Relaxed surfaces of TaFeAs (F-43m)

Miller indices refer to the conventional cell with roughly a = 5.7 Å. A slab's termination, or an adsorbate's site, needn't be the most stable one. Unless it was free, the lattice is the bulk crystal's, which may come from another functional.

A (111) slab (5 As, 5 Fe and 5 Ta atoms), relaxed in r2SCAN with the first 5 atoms held:
15
Lattice="4.001 0 0 -2.0005 3.465 0 0 0 29.6008" pbc="T T F"
Ta 0 2.31 12.35
As 0 0 13.984
Fe 0 2.31 14.8
Ta 2.001 1.155 15.617
As 0 2.31 17.251
As 0 2.31 7.624
Fe 2.001 1.155 8.28
Ta 0 0 9.078
As 2.001 1.155 10.726
Fe 0 0 11.537
Fe 2.001 1.155 18.065
Ta 0 0 18.871
As 2.001 1.155 20.544
Fe 0 0 21.323
Ta 0 2.31 22.119

A (110) slab (8 As, 8 Fe and 8 Ta atoms), relaxed in r2SCAN:
24
Lattice="4.001 0 0 0 5.6583 0 0 0 28.9036" pbc="T T F"
As 0 2.804 7.42
Fe 2.001 1.34 7.525
Ta 0 5.543 7.479
Ta 2.001 2.823 9.409
As 2.001 0.007 9.46
Fe 0 4.296 9.45
Fe 2.001 1.439 11.448
As 0 2.854 11.448
Ta 0 0.031 11.456
As 2.001 0.026 13.453
Ta 2.001 2.856 13.45
Fe 0 4.271 13.453
Ta 0 0.027 15.454
Fe 2.001 1.442 15.45
As 0 2.855 15.45
Ta 2.001 2.86 17.447
As 2.001 0.025 17.455
Fe 0 4.268 17.455
As 0 2.836 19.444
Fe 2.001 1.467 19.453
Ta 0 5.652 19.495
Ta 2.001 2.714 21.425
Fe 0 4.17 21.379
As 2.001 5.633 21.483

A (331) slab (10 As, 10 Fe and 10 Ta atoms), relaxed in r2SCAN with the first 12 atoms held:
30
Lattice="4.001 0 0 2.0005 8.7201 0 0 0 27.232" pbc="T T F"
As 4.001 3.672 11.344
Fe 2.001 2.295 11.669
Ta 4.001 0.918 11.993
As 2.001 6.884 12.642
Fe 4.001 5.507 12.967
Ta 2.001 4.131 13.291
As 2.001 1.377 13.941
Fe 0 0 14.265
Ta 4.001 7.343 14.59
As 4.001 4.59 15.239
Fe 2.001 3.213 15.563
Ta 4.001 1.836 15.888
As 4.001 2.519 7.639
Fe 2.001 1.263 7.914
Ta 2.001 8.539 8.164
As 2.001 5.912 8.744
Fe 4.001 4.551 9.042
Ta 2.001 3.186 9.363
As 2.001 0.428 10.082
Fe 2.001 7.81 10.374
Ta 4.001 6.395 10.667
As 2.001 7.794 16.554
Fe 4.001 6.463 16.868
Ta 2 5.031 17.22
As 2.001 2.228 17.829
Fe 4.001 0.9 18.154
Ta 4.001 8.178 18.527
As 4.001 5.497 19.171
Fe 2 3.998 19.377
Ta 4.001 2.645 19.724

A (100) slab (12 As, 12 Fe and 12 Ta atoms), relaxed in r2SCAN:
36
Lattice="5.6583 0 0 0 5.6583 0 0 0 31.875" pbc="T T F"
Fe 1.415 4.244 7.683
As 2.841 0.012 8.81
As 5.646 2.817 8.81
Ta 5.622 0.036 8.895
Ta 2.865 2.793 8.895
Fe 1.415 1.415 10.298
Fe 4.244 4.244 10.298
As 0 0 11.705
Ta 2.832 0.003 11.682
As 2.83 2.829 11.705
Ta 5.655 2.826 11.682
Fe 4.244 1.415 13.105
Fe 1.415 4.244 13.108
Ta 0 0 14.526
As 2.829 0 14.519
As 0 2.83 14.519
Ta 2.829 2.829 14.526
Fe 1.415 1.415 15.937
Fe 4.244 4.244 15.937
Ta 2.829 0 17.349
Ta 0 2.829 17.349
As 0 0 17.356
As 2.83 2.829 17.356
Fe 4.244 1.415 18.767
Fe 1.415 4.244 18.77
As 2.829 0 20.17
As 0 2.83 20.17
Ta 2.826 2.832 20.193
Ta 0.003 5.655 20.193
Fe 1.415 1.415 21.577
Fe 4.244 4.244 21.577
Ta 0.036 2.865 22.98
Ta 2.793 5.622 22.98
As 2.817 2.841 23.065
As 0.012 5.646 23.065
Fe 4.244 1.415 24.192
